Relaxed structures from a DFT study of AlMe3 adsorbed on chlorinated rutile TiO2(110), with 2.6 terminal Cl and 2.6 bridging Cl per nm²

They can include metastable forms and reference structures, such as a clean host or a free molecule. Learned potentials proposed many of the starting structures, and made any amorphous part.

A slab (AlC3Cl6H21O75Ti36), relaxed in r2SCAN+rVV10 with the first 54 atoms held:
142
Lattice="10.9719 0 0 3.3121 10.4601 0 0 0 32" pbc="T T F"
H 0.694 0.504 5
H 3.074 2.247 5
H 5.455 3.991 5
H 7.835 5.734 5
H 10.216 7.477 5
H 12.597 9.221 5
H 6.2 1.511 5.433
O 2.484 1.582 5.391
O 4.865 3.325 5.391
H 8.581 3.255 5.433
H 10.962 4.998 5.433
O 7.245 5.068 5.391
H 2.371 6.741 5.433
O 9.626 6.812 5.391
H 4.751 8.485 5.433
O 12.007 8.555 5.391
H 7.132 10.228 5.433
O 3.415 10.299 5.391
O 6.676 0.872 6.001
O 9.057 2.615 6.001
O 11.438 4.358 6.001
O 2.846 6.102 6.001
O 5.227 7.845 6.001
O 7.608 9.588 6.001
Ti 0 0 7.27
Ti 5.486 0 7.27
O 9.032 0.152 7.27
O 4.321 1.591 7.27
Ti 2.381 1.743 7.27
Ti 7.867 1.743 7.27
O 11.413 1.895 7.27
O 6.701 3.335 7.27
Ti 4.761 3.487 7.27
Ti 10.247 3.487 7.27
O 2.821 3.639 7.27
O 9.082 5.078 7.27
Ti 1.656 5.23 7.27
Ti 7.142 5.23 7.27
O 5.202 5.382 7.27
O 11.463 6.821 7.27
Ti 4.037 6.973 7.27
Ti 9.523 6.973 7.27
O 7.583 7.125 7.27
O 2.871 8.565 7.27
Ti 6.417 8.717 7.27
Ti 11.903 8.717 7.27
O 9.963 8.869 7.27
O 5.252 10.308 7.27
O 6.676 0.872 8.538
O 9.057 2.615 8.538
O 11.438 4.358 8.538
O 2.846 6.102 8.538
O 5.227 7.845 8.538
O 7.608 9.588 8.538
O 2.424 1.747 9.296
O 4.769 3.46 9.296
O 7.164 5.216 9.272
O 9.553 6.973 9.288
O 11.903 8.699 9.281
O 3.338 10.455 9.271
Ti 1.276 0.903 10.45
Ti 8.368 6.107 10.399
Ti 13.09 9.553 10.441
O 8.628 0.715 10.528
O 10.997 2.451 10.529
Ti 9.084 2.603 10.546
O 7.136 2.751 10.549
O 2.418 4.202 10.54
Ti 5.892 4.295 10.475
O 9.504 4.493 10.544
O 4.802 5.945 10.526
Ti 2.867 6.083 10.547
O 11.891 6.242 10.537
O 7.187 7.687 10.53
O 3.306 7.99 10.528
Ti 7.622 9.569 10.528
O 5.69 9.729 10.539
Ti 6.684 0.866 10.57
O 4.766 1.008 10.576
Ti 11.455 4.357 10.589
Ti 10.774 7.858 10.644
O 9.563 9.436 10.55
Ti 3.58 2.605 10.733
Ti 5.235 7.837 10.65
O 2.377 1.718 11.837
O 4.797 3.498 11.841
O 7.167 5.226 11.769
O 9.531 6.965 11.844
O 11.94 8.72 11.8
O 3.313 10.455 11.769
O 11.461 4.352 12.497
O 2.857 6.095 12.492
O 5.234 7.837 12.543
O 7.612 9.56 12.513
O 6.718 0.868 12.587
O 9.063 2.584 12.566
Ti 7.159 5.23 13.532
Ti 3.346 10.457 13.532
Ti 7.878 1.776 13.689
Ti 9.578 6.954 13.733
O 11.413 1.864 13.818
O 9.077 5.064 13.81
O 5.252 5.394 13.797
Ti 3.942 6.891 13.796
O 7.573 7.081 13.835
O 2.9 8.593 13.836
Ti 6.488 8.713 13.828
O 5.224 10.275 13.813
O 9.075 0.159 13.896
O 4.341 1.6 13.871
O 6.744 3.345 13.85
O 2.855 3.598 13.861
Ti 10.397 3.574 13.858
Ti 1.7 5.216 13.941
O 11.452 6.832 13.853
Ti 11.934 8.768 13.94
O 9.982 8.852 13.864
Ti 8.687 10.393 13.878
Ti 2.381 1.714 14.028
Ti 4.777 3.511 14.034
O 11.478 4.367 15.028
O 2.856 6.104 15.011
O 7.586 9.561 15.004
Cl 6.647 0.824 15.664
Cl 9.117 2.645 15.652
Cl 5.224 7.828 15.67
H 12.315 7.547 16.117
C 12.029 8.602 16.087
Cl 2.247 1.602 16.239
Cl 4.871 3.701 16.241
H 10.989 8.9 16.238
Cl 9.308 6.802 16.305
H 12.732 9.256 16.596
H 12.274 5.269 17.378
Al 10.948 7.44 17.752
C 12.06 5.924 18.226
H 9.589 9.51 18.422
H 2.048 6.244 18.643
C 10.212 8.781 18.947
H 11.568 5.313 18.989
H 11 9.334 19.467
H 9.588 8.316 19.716

A slab (AlC3Cl6H21O75Ti36), relaxed in r2SCAN+rVV10 with the first 54 atoms held:
142
Lattice="10.9719 0 0 3.3121 10.4601 0 0 0 32" pbc="T T F"
H 0.694 0.504 5
H 3.074 2.247 5
H 5.455 3.991 5
H 7.835 5.734 5
H 10.216 7.477 5
H 12.597 9.221 5
H 6.2 1.511 5.433
O 2.484 1.582 5.391
O 4.865 3.325 5.391
H 8.581 3.255 5.433
H 10.962 4.998 5.433
O 7.245 5.068 5.391
H 2.371 6.741 5.433
O 9.626 6.812 5.391
H 4.751 8.485 5.433
O 12.007 8.555 5.391
H 7.132 10.228 5.433
O 3.415 10.299 5.391
O 6.676 0.872 6.001
O 9.057 2.615 6.001
O 11.438 4.358 6.001
O 2.846 6.102 6.001
O 5.227 7.845 6.001
O 7.608 9.588 6.001
Ti 0 0 7.27
Ti 5.486 0 7.27
O 9.032 0.152 7.27
O 4.321 1.591 7.27
Ti 2.381 1.743 7.27
Ti 7.867 1.743 7.27
O 11.413 1.895 7.27
O 6.701 3.335 7.27
Ti 4.761 3.487 7.27
Ti 10.247 3.487 7.27
O 2.821 3.639 7.27
O 9.082 5.078 7.27
Ti 1.656 5.23 7.27
Ti 7.142 5.23 7.27
O 5.202 5.382 7.27
O 11.463 6.821 7.27
Ti 4.037 6.973 7.27
Ti 9.523 6.973 7.27
O 7.583 7.125 7.27
O 2.871 8.565 7.27
Ti 6.417 8.717 7.27
Ti 11.903 8.717 7.27
O 9.963 8.869 7.27
O 5.252 10.308 7.27
O 6.676 0.872 8.538
O 9.057 2.615 8.538
O 11.438 4.358 8.538
O 2.846 6.102 8.538
O 5.227 7.845 8.538
O 7.608 9.588 8.538
O 2.424 1.747 9.296
O 4.769 3.46 9.296
O 7.164 5.216 9.272
O 9.553 6.973 9.288
O 11.903 8.699 9.281
O 3.338 10.455 9.271
Ti 1.276 0.903 10.45
Ti 8.368 6.107 10.399
Ti 13.089 9.554 10.441
O 8.628 0.715 10.528
O 10.997 2.451 10.529
Ti 9.084 2.603 10.546
O 7.136 2.751 10.549
O 2.418 4.202 10.54
Ti 5.892 4.296 10.475
O 9.504 4.493 10.544
O 4.802 5.945 10.526
Ti 2.867 6.084 10.547
O 11.891 6.242 10.537
O 7.187 7.687 10.53
O 3.306 7.99 10.528
Ti 7.623 9.568 10.528
O 5.69 9.729 10.539
Ti 6.683 0.867 10.57
O 4.766 1.008 10.576
Ti 11.455 4.357 10.589
Ti 10.774 7.858 10.644
O 9.563 9.436 10.55
Ti 3.58 2.605 10.733
Ti 5.235 7.837 10.65
O 2.377 1.718 11.837
O 4.797 3.498 11.841
O 7.167 5.227 11.769
O 9.531 6.965 11.844
O 11.94 8.72 11.8
O 3.313 10.456 11.769
O 11.461 4.352 12.497
O 2.857 6.095 12.492
O 5.234 7.838 12.543
O 7.612 9.561 12.513
O 6.718 0.868 12.587
O 9.063 2.585 12.566
Ti 7.159 5.23 13.532
Ti 3.346 10.457 13.532
Ti 7.878 1.776 13.689
Ti 9.578 6.954 13.733
O 11.413 1.864 13.818
O 6.744 3.345 13.85
O 9.077 5.064 13.81
O 5.252 5.394 13.797
Ti 3.942 6.891 13.797
O 7.573 7.081 13.835
O 2.9 8.593 13.837
Ti 6.489 8.713 13.828
O 5.224 10.275 13.813
O 9.074 0.16 13.896
O 4.341 1.6 13.871
O 2.854 3.598 13.862
Ti 10.397 3.574 13.859
Ti 1.7 5.216 13.941
O 11.453 6.832 13.853
Ti 11.934 8.768 13.94
O 9.982 8.852 13.864
Ti 8.687 10.393 13.877
Ti 2.381 1.714 14.028
Ti 4.776 3.512 14.034
O 11.478 4.367 15.029
O 2.856 6.104 15.011
O 7.586 9.562 15.004
Cl 6.647 0.825 15.663
Cl 9.117 2.645 15.652
Cl 5.224 7.828 15.67
H 12.313 7.548 16.119
C 12.028 8.604 16.088
Cl 2.248 1.601 16.239
Cl 4.871 3.701 16.241
H 10.988 8.905 16.237
Cl 9.309 6.8 16.304
H 12.732 9.258 16.595
H 12.272 5.277 17.397
Al 10.942 7.449 17.753
C 12.057 5.939 18.24
H 9.566 9.512 18.408
H 2.044 6.265 18.654
C 10.193 8.792 18.938
H 11.566 5.333 19.008
H 10.974 9.354 19.459
H 9.57 8.325 19.706

A slab (AlC3Cl6H21O75Ti36), relaxed in r2SCAN+rVV10 with the first 54 atoms held:
142
Lattice="10.9719 0 0 3.3121 10.4601 0 0 0 32" pbc="T T F"
H 0.694 0.504 5
H 3.074 2.247 5
H 5.455 3.991 5
H 7.835 5.734 5
H 10.216 7.477 5
H 12.597 9.221 5
H 6.2 1.511 5.433
O 2.484 1.582 5.391
O 4.865 3.325 5.391
H 8.581 3.255 5.433
H 10.962 4.998 5.433
O 7.245 5.068 5.391
H 2.371 6.741 5.433
O 9.626 6.812 5.391
H 4.751 8.485 5.433
O 12.007 8.555 5.391
H 7.132 10.228 5.433
O 3.415 10.299 5.391
O 6.676 0.872 6.001
O 9.057 2.615 6.001
O 11.438 4.358 6.001
O 2.846 6.102 6.001
O 5.227 7.845 6.001
O 7.608 9.588 6.001
Ti 0 0 7.27
Ti 5.486 0 7.27
O 9.032 0.152 7.27
O 4.321 1.591 7.27
Ti 2.381 1.743 7.27
Ti 7.867 1.743 7.27
O 11.413 1.895 7.27
O 6.701 3.335 7.27
Ti 4.761 3.487 7.27
Ti 10.247 3.487 7.27
O 2.821 3.639 7.27
O 9.082 5.078 7.27
Ti 1.656 5.23 7.27
Ti 7.142 5.23 7.27
O 5.202 5.382 7.27
O 11.463 6.821 7.27
Ti 4.037 6.973 7.27
Ti 9.523 6.973 7.27
O 7.583 7.125 7.27
O 2.871 8.565 7.27
Ti 6.417 8.717 7.27
Ti 11.903 8.717 7.27
O 9.963 8.869 7.27
O 5.252 10.308 7.27
O 6.676 0.872 8.538
O 9.057 2.615 8.538
O 11.438 4.358 8.538
O 2.846 6.102 8.538
O 5.227 7.845 8.538
O 7.608 9.588 8.538
O 2.416 1.744 9.296
O 4.763 3.458 9.293
O 7.163 5.219 9.274
O 9.552 6.972 9.289
O 11.908 8.702 9.281
O 3.339 10.457 9.268
Ti 5.911 4.308 10.445
Ti 13.104 9.571 10.373
O 8.628 0.709 10.53
Ti 1.293 0.928 10.487
O 11 2.456 10.536
Ti 9.07 2.62 10.545
O 7.139 2.751 10.54
O 2.419 4.206 10.541
O 9.505 4.489 10.543
O 4.799 5.947 10.524
Ti 8.365 6.121 10.474
O 11.899 6.249 10.538
O 7.176 7.686 10.531
O 3.296 7.988 10.533
O 9.568 9.438 10.543
Ti 7.612 9.593 10.531
O 5.685 9.73 10.54
Ti 6.698 0.85 10.574
O 4.766 1.011 10.566
Ti 11.463 4.349 10.587
Ti 2.856 6.092 10.553
Ti 5.235 7.832 10.62
Ti 10.677 7.791 10.632
Ti 3.605 2.621 10.73
O 2.383 1.728 11.839
O 4.804 3.499 11.834
O 7.164 5.21 11.769
O 9.527 6.961 11.813
O 11.929 8.714 11.829
O 14.277 10.451 11.764
O 11.472 4.378 12.5
O 2.861 6.086 12.523
O 5.213 7.831 12.539
O 7.623 9.58 12.493
O 6.717 0.875 12.58
O 9.062 2.587 12.562
Ti 0.013 0.001 13.529
Ti 7.162 5.224 13.538
Ti 7.9 1.739 13.7
Ti 11.929 8.69 13.662
O 11.409 1.867 13.8
Ti 10.376 3.582 13.825
O 9.075 5.075 13.832
O 5.253 5.391 13.806
Ti 3.976 6.9 13.769
O 7.565 7.087 13.788
O 2.893 8.581 13.814
Ti 6.474 8.756 13.79
O 10.001 8.862 13.839
O 5.223 10.284 13.798
O 9.066 0.136 13.868
O 4.339 1.6 13.874
O 6.752 3.342 13.85
O 2.861 3.616 13.882
O 11.459 6.84 13.884
Ti 8.705 10.397 13.888
Ti 2.369 1.736 14.04
Ti 4.799 3.489 14.039
Ti 1.684 5.215 13.974
Ti 9.511 6.983 14.045
O 11.478 4.34 15.009
O 7.587 9.558 14.985
O 2.845 6.161 15.105
Cl 9.127 2.641 15.637
Cl 5.259 7.834 15.611
Cl 6.682 0.785 15.655
H 11.621 8.613 15.856
Cl 2.234 1.592 16.238
Cl 4.885 3.669 16.243
Cl 9.337 7.001 16.242
H 13.237 9.289 16.282
C 12.492 8.529 16.535
Al 2.31 6.717 16.933
H 11.125 5.164 17.223
H 12.033 8.871 17.472
H 1.664 4.346 17.619
C 12.113 5.308 17.655
H 4.681 6.164 17.932
C 3.869 6.859 18.153
H 4.297 7.859 18.246
H 11.977 5.547 18.717
H 3.469 6.578 19.134

A slab (AlC3Cl6H21O75Ti36), relaxed in r2SCAN+rVV10 with the first 54 atoms held:
142
Lattice="10.9719 0 0 3.3121 10.4601 0 0 0 32" pbc="T T F"
H 0.694 0.504 5
H 3.074 2.247 5
H 5.455 3.991 5
H 7.835 5.734 5
H 10.216 7.477 5
H 12.597 9.221 5
H 6.2 1.511 5.433
O 2.484 1.582 5.391
O 4.865 3.325 5.391
H 8.581 3.255 5.433
H 10.962 4.998 5.433
O 7.245 5.068 5.391
H 2.371 6.741 5.433
O 9.626 6.812 5.391
H 4.751 8.485 5.433
O 12.007 8.555 5.391
H 7.132 10.228 5.433
O 3.415 10.299 5.391
O 6.676 0.872 6.001
O 9.057 2.615 6.001
O 11.438 4.358 6.001
O 2.846 6.102 6.001
O 5.227 7.845 6.001
O 7.608 9.588 6.001
Ti 0 0 7.27
Ti 5.486 0 7.27
O 9.032 0.152 7.27
O 4.321 1.591 7.27
Ti 2.381 1.743 7.27
Ti 7.867 1.743 7.27
O 11.413 1.895 7.27
O 6.701 3.335 7.27
Ti 4.761 3.487 7.27
Ti 10.247 3.487 7.27
O 2.821 3.639 7.27
O 9.082 5.078 7.27
Ti 1.656 5.23 7.27
Ti 7.142 5.23 7.27
O 5.202 5.382 7.27
O 11.463 6.821 7.27
Ti 4.037 6.973 7.27
Ti 9.523 6.973 7.27
O 7.583 7.125 7.27
O 2.871 8.565 7.27
Ti 6.417 8.717 7.27
Ti 11.903 8.717 7.27
O 9.963 8.869 7.27
O 5.252 10.308 7.27
O 6.676 0.872 8.538
O 9.057 2.615 8.538
O 11.438 4.358 8.538
O 2.846 6.102 8.538
O 5.227 7.845 8.538
O 7.608 9.588 8.538
O 2.416 1.744 9.296
O 4.764 3.458 9.293
O 7.163 5.219 9.274
O 9.552 6.972 9.289
O 11.908 8.702 9.281
O 3.339 10.457 9.268
Ti 5.911 4.308 10.445
Ti 13.104 9.57 10.374
O 8.628 0.709 10.53
Ti 1.293 0.928 10.486
O 11.001 2.456 10.536
Ti 9.071 2.62 10.545
O 7.139 2.751 10.54
O 2.419 4.206 10.541
O 9.505 4.489 10.543
O 4.799 5.947 10.524
Ti 8.366 6.121 10.474
O 11.899 6.249 10.538
O 7.176 7.686 10.531
O 3.296 7.988 10.533
O 9.568 9.438 10.543
Ti 7.612 9.593 10.531
O 5.685 9.73 10.54
Ti 6.698 0.85 10.574
O 4.766 1.011 10.566
Ti 11.463 4.349 10.587
Ti 2.856 6.092 10.554
Ti 5.235 7.832 10.62
Ti 10.677 7.791 10.632
Ti 3.605 2.62 10.73
O 2.383 1.728 11.839
O 4.804 3.499 11.834
O 7.164 5.21 11.769
O 9.527 6.961 11.813
O 11.93 8.714 11.829
O 14.277 10.451 11.764
O 11.473 4.377 12.5
O 2.861 6.086 12.523
O 5.214 7.831 12.539
O 7.624 9.58 12.493
O 6.717 0.875 12.58
O 9.063 2.587 12.562
Ti 0.013 0.001 13.529
Ti 7.163 5.223 13.538
Ti 7.9 1.739 13.7
Ti 11.93 8.69 13.663
O 11.409 1.867 13.8
Ti 10.376 3.582 13.825
O 9.075 5.075 13.832
O 5.253 5.391 13.805
Ti 3.977 6.899 13.768
O 7.565 7.086 13.787
O 2.894 8.581 13.813
Ti 6.474 8.756 13.789
O 10.002 8.862 13.839
O 5.223 10.284 13.798
O 9.066 0.136 13.868
O 4.339 1.6 13.875
O 6.752 3.342 13.85
O 2.861 3.616 13.882
O 11.459 6.84 13.884
Ti 8.706 10.396 13.888
Ti 2.369 1.736 14.04
Ti 4.799 3.488 14.039
Ti 1.684 5.215 13.974
Ti 9.511 6.984 14.044
O 11.479 4.34 15.009
O 7.587 9.557 14.985
O 2.845 6.162 15.105
Cl 9.127 2.641 15.637
Cl 5.259 7.833 15.611
Cl 6.683 0.785 15.655
H 11.615 8.62 15.855
Cl 2.234 1.592 16.238
Cl 4.885 3.671 16.243
Cl 9.335 7.002 16.242
H 13.232 9.295 16.279
C 12.489 8.534 16.531
Al 2.308 6.723 16.931
H 11.125 5.168 17.222
H 12.031 8.873 17.471
H 1.663 4.353 17.623
C 12.111 5.315 17.655
H 4.678 6.177 17.938
C 3.864 6.872 18.152
H 4.291 7.873 18.241
H 11.973 5.558 18.716
H 3.461 6.597 19.134

A slab (AlC3Cl6H21O75Ti36), relaxed in r2SCAN+rVV10 with the first 54 atoms held:
142
Lattice="10.9719 0 0 3.3121 10.4601 0 0 0 32" pbc="T T F"
H 0.694 0.504 5
H 3.074 2.247 5
H 5.455 3.991 5
H 7.835 5.734 5
H 10.216 7.477 5
H 12.597 9.221 5
H 6.2 1.511 5.433
O 2.484 1.582 5.391
O 4.865 3.325 5.391
H 8.581 3.255 5.433
H 10.962 4.998 5.433
O 7.245 5.068 5.391
H 2.371 6.741 5.433
O 9.626 6.812 5.391
H 4.751 8.485 5.433
O 12.007 8.555 5.391
H 7.132 10.228 5.433
O 3.415 10.299 5.391
O 6.676 0.872 6.001
O 9.057 2.615 6.001
O 11.438 4.358 6.001
O 2.846 6.102 6.001
O 5.227 7.845 6.001
O 7.608 9.588 6.001
Ti 0 0 7.27
Ti 5.486 0 7.27
O 9.032 0.152 7.27
O 4.321 1.591 7.27
Ti 2.381 1.743 7.27
Ti 7.867 1.743 7.27
O 11.413 1.895 7.27
O 6.701 3.335 7.27
Ti 4.761 3.487 7.27
Ti 10.247 3.487 7.27
O 2.821 3.639 7.27
O 9.082 5.078 7.27
Ti 1.656 5.23 7.27
Ti 7.142 5.23 7.27
O 5.202 5.382 7.27
O 11.463 6.821 7.27
Ti 4.037 6.973 7.27
Ti 9.523 6.973 7.27
O 7.583 7.125 7.27
O 2.871 8.565 7.27
Ti 6.417 8.717 7.27
Ti 11.903 8.717 7.27
O 9.963 8.869 7.27
O 5.252 10.308 7.27
O 6.676 0.872 8.538
O 9.057 2.615 8.538
O 11.438 4.358 8.538
O 2.846 6.102 8.538
O 5.227 7.845 8.538
O 7.608 9.588 8.538
O 0.036 0.011 9.293
O 2.421 1.761 9.331
O 4.745 3.456 9.326
O 7.16 5.221 9.305
O 9.534 6.972 9.317
O 11.895 8.705 9.305
Ti 13.126 9.604 10.384
Ti 1.301 0.929 10.502
Ti 6.683 0.866 10.533
O 11.001 2.459 10.544
Ti 9.071 2.614 10.525
Ti 5.883 4.294 10.479
Ti 11.443 4.346 10.485
O 9.498 4.504 10.545
O 4.796 5.951 10.53
Ti 2.867 6.11 10.464
Ti 8.321 6.083 10.465
O 11.886 6.253 10.538
Ti 10.699 7.809 10.528
O 3.295 8.007 10.519
Ti 7.617 9.582 10.492
O 8.631 0.715 10.556
O 4.76 1.008 10.588
O 7.139 2.76 10.568
O 2.41 4.212 10.617
O 7.178 7.684 10.574
Ti 5.228 7.84 10.627
O 9.565 9.431 10.563
O 5.678 9.729 10.562
Ti 3.594 2.612 10.748
O 10.943 0 11.817
O 7.145 5.234 11.814
O 11.937 8.713 11.833
O 2.384 1.7 11.88
O 4.813 3.496 11.874
O 9.565 6.965 11.891
O 11.393 4.36 12.507
O 2.888 6.175 12.48
O 7.589 9.578 12.531
O 6.722 0.899 12.611
O 9.09 2.623 12.633
O 5.172 7.833 12.601
Ti 10.955 0.06 13.576
Ti 1.842 5.051 13.55
Ti 7.106 5.257 13.577
Ti 11.879 8.795 13.598
Ti 7.883 1.766 13.697
O 2.862 3.572 13.799
O 9.056 5.08 13.837
Ti 9.475 7.014 13.776
Ti 6.449 8.756 13.769
O 9.969 8.893 13.838
O 5.183 10.277 13.847
O 9.049 0.166 13.945
O 4.342 1.605 13.909
O 11.418 1.908 13.875
O 6.751 3.372 13.906
Ti 10.345 3.652 13.925
O 5.218 5.398 13.851
Ti 3.896 6.966 13.908
O 7.564 7.105 13.87
Ti 8.669 10.402 13.925
Ti 2.377 1.658 14.045
O 2.838 8.619 13.951
Ti 4.845 3.486 14.05
O 11.496 6.957 14.084
O 11.528 4.596 15.04
O 2.678 6.055 14.973
O 7.55 9.566 15.014
Cl 6.69 0.803 15.687
Cl 9.151 2.701 15.713
Cl 5.2 7.807 15.712
Al 11.867 6.243 15.804
Cl 9.563 6.796 16.223
Cl 2.267 1.597 16.259
Cl 4.824 3.694 16.261
H 12.491 8.236 17.19
C 12.504 7.157 17.393
H 2.558 6.886 17.643
H 11.124 2.963 17.869
H 2.324 4.255 17.876
H 10.792 4.669 18.157
H 11.865 6.998 18.262
C 11.286 3.784 18.569
C 1.799 4.018 18.805
H 2.276 3.127 19.218
H 10.768 3.536 19.497
H 1.971 4.841 19.501

A slab (AlC3Cl6H21O75Ti36, net moment 2 μB), relaxed in r2SCAN+rVV10 with the first 54 atoms held:
142
Lattice="10.9719 0 0 3.3121 10.4601 0 0 0 32" pbc="T T F"
H 0.694 0.504 5
H 3.074 2.247 5
H 5.455 3.991 5
H 7.835 5.734 5
H 10.216 7.477 5
H 12.597 9.221 5
H 6.2 1.511 5.433
O 2.484 1.582 5.391
O 4.865 3.325 5.391
H 8.581 3.255 5.433
H 10.962 4.998 5.433
O 7.245 5.068 5.391
H 2.371 6.741 5.433
O 9.626 6.812 5.391
H 4.751 8.485 5.433
O 12.007 8.555 5.391
H 7.132 10.228 5.433
O 3.415 10.299 5.391
O 6.676 0.872 6.001
O 9.057 2.615 6.001
O 11.438 4.358 6.001
O 2.846 6.102 6.001
O 5.227 7.845 6.001
O 7.608 9.588 6.001
Ti 0 0 7.27
Ti 5.486 0 7.27
O 9.032 0.152 7.27
O 4.321 1.591 7.27
Ti 2.381 1.743 7.27
Ti 7.867 1.743 7.27
O 11.413 1.895 7.27
O 6.701 3.335 7.27
Ti 4.761 3.487 7.27
Ti 10.247 3.487 7.27
O 2.821 3.639 7.27
O 9.082 5.078 7.27
Ti 1.656 5.23 7.27
Ti 7.142 5.23 7.27
O 5.202 5.382 7.27
O 11.463 6.821 7.27
Ti 4.037 6.973 7.27
Ti 9.523 6.973 7.27
O 7.583 7.125 7.27
O 2.871 8.565 7.27
Ti 6.417 8.717 7.27
Ti 11.903 8.717 7.27
O 9.963 8.869 7.27
O 5.252 10.308 7.27
O 6.676 0.872 8.538
O 9.057 2.615 8.538
O 11.438 4.358 8.538
O 2.846 6.102 8.538
O 5.227 7.845 8.538
O 7.608 9.588 8.538
O 0.033 0.012 9.291
O 2.42 1.761 9.329
O 4.745 3.458 9.325
O 7.159 5.221 9.303
O 9.532 6.974 9.315
O 11.896 8.707 9.304
Ti 13.127 9.604 10.386
Ti 1.303 0.928 10.503
Ti 6.683 0.866 10.531
O 11.002 2.458 10.548
Ti 9.072 2.614 10.522
Ti 5.883 4.293 10.482
Ti 11.441 4.345 10.481
O 9.496 4.505 10.547
O 4.798 5.95 10.533
Ti 2.867 6.109 10.463
Ti 8.319 6.085 10.463
O 11.885 6.256 10.538
Ti 10.701 7.807 10.528
O 3.294 8.009 10.522
Ti 7.618 9.583 10.492
O 8.632 0.713 10.556
O 4.759 1.01 10.591
O 7.136 2.762 10.568
O 2.411 4.212 10.618
O 7.18 7.683 10.573
Ti 5.227 7.839 10.635
O 9.565 9.429 10.568
O 5.676 9.731 10.561
Ti 3.594 2.614 10.747
O 10.944 0 11.817
O 7.145 5.236 11.814
O 11.935 8.713 11.833
O 2.383 1.701 11.88
O 4.813 3.496 11.874
O 9.566 6.964 11.89
O 11.394 4.362 12.507
O 2.886 6.174 12.482
O 7.587 9.578 12.533
O 6.722 0.9 12.612
O 9.089 2.623 12.634
O 5.173 7.834 12.602
Ti 10.955 0.06 13.577
Ti 1.842 5.048 13.551
Ti 7.107 5.258 13.577
Ti 11.878 8.795 13.598
Ti 7.882 1.766 13.698
O 2.864 3.572 13.799
O 9.056 5.08 13.838
Ti 9.475 7.011 13.774
Ti 6.451 8.758 13.775
O 9.968 8.895 13.838
O 5.183 10.275 13.848
O 9.048 0.167 13.946
O 4.344 1.605 13.91
O 11.418 1.91 13.875
O 6.75 3.372 13.906
Ti 10.344 3.649 13.922
O 5.216 5.398 13.851
Ti 3.893 6.967 13.909
O 7.564 7.107 13.871
Ti 8.671 10.403 13.923
Ti 2.378 1.657 14.046
O 2.838 8.62 13.954
Ti 4.846 3.488 14.054
O 11.496 6.958 14.089
O 11.528 4.593 15.038
O 2.679 6.055 14.972
O 7.551 9.567 15.015
Cl 6.69 0.804 15.688
Cl 9.15 2.702 15.713
Cl 5.199 7.805 15.713
Al 11.861 6.237 15.807
Cl 9.565 6.798 16.225
Cl 2.267 1.597 16.259
Cl 4.824 3.696 16.264
H 12.533 8.192 17.224
C 12.514 7.11 17.411
H 2.559 6.807 17.661
H 11.129 2.927 17.876
H 2.333 4.209 17.93
H 10.8 4.631 18.174
H 11.867 6.956 18.276
C 11.283 3.741 18.586
C 1.793 3.967 18.848
H 2.26 3.071 19.262
H 10.749 3.486 19.503
H 1.957 4.783 19.553

The free adsorbate (AlC3H9), relaxed in r2SCAN+rVV10:
13
AlC3H9
Al -0.002 -0.003 -0.001
C -1.199 0.987 1.184
H -1.628 1.882 0.73
H -0.662 1.31 2.083
H -2.025 0.364 1.541
C 0.615 -1.787 0.5
H 0.281 -2.533 -0.229
H 0.268 -2.114 1.482
H 1.708 -1.845 0.5
C 0.582 0.797 -1.684
H 1.019 1.787 -1.524
H -0.27 0.957 -2.354
H 1.314 0.197 -2.229
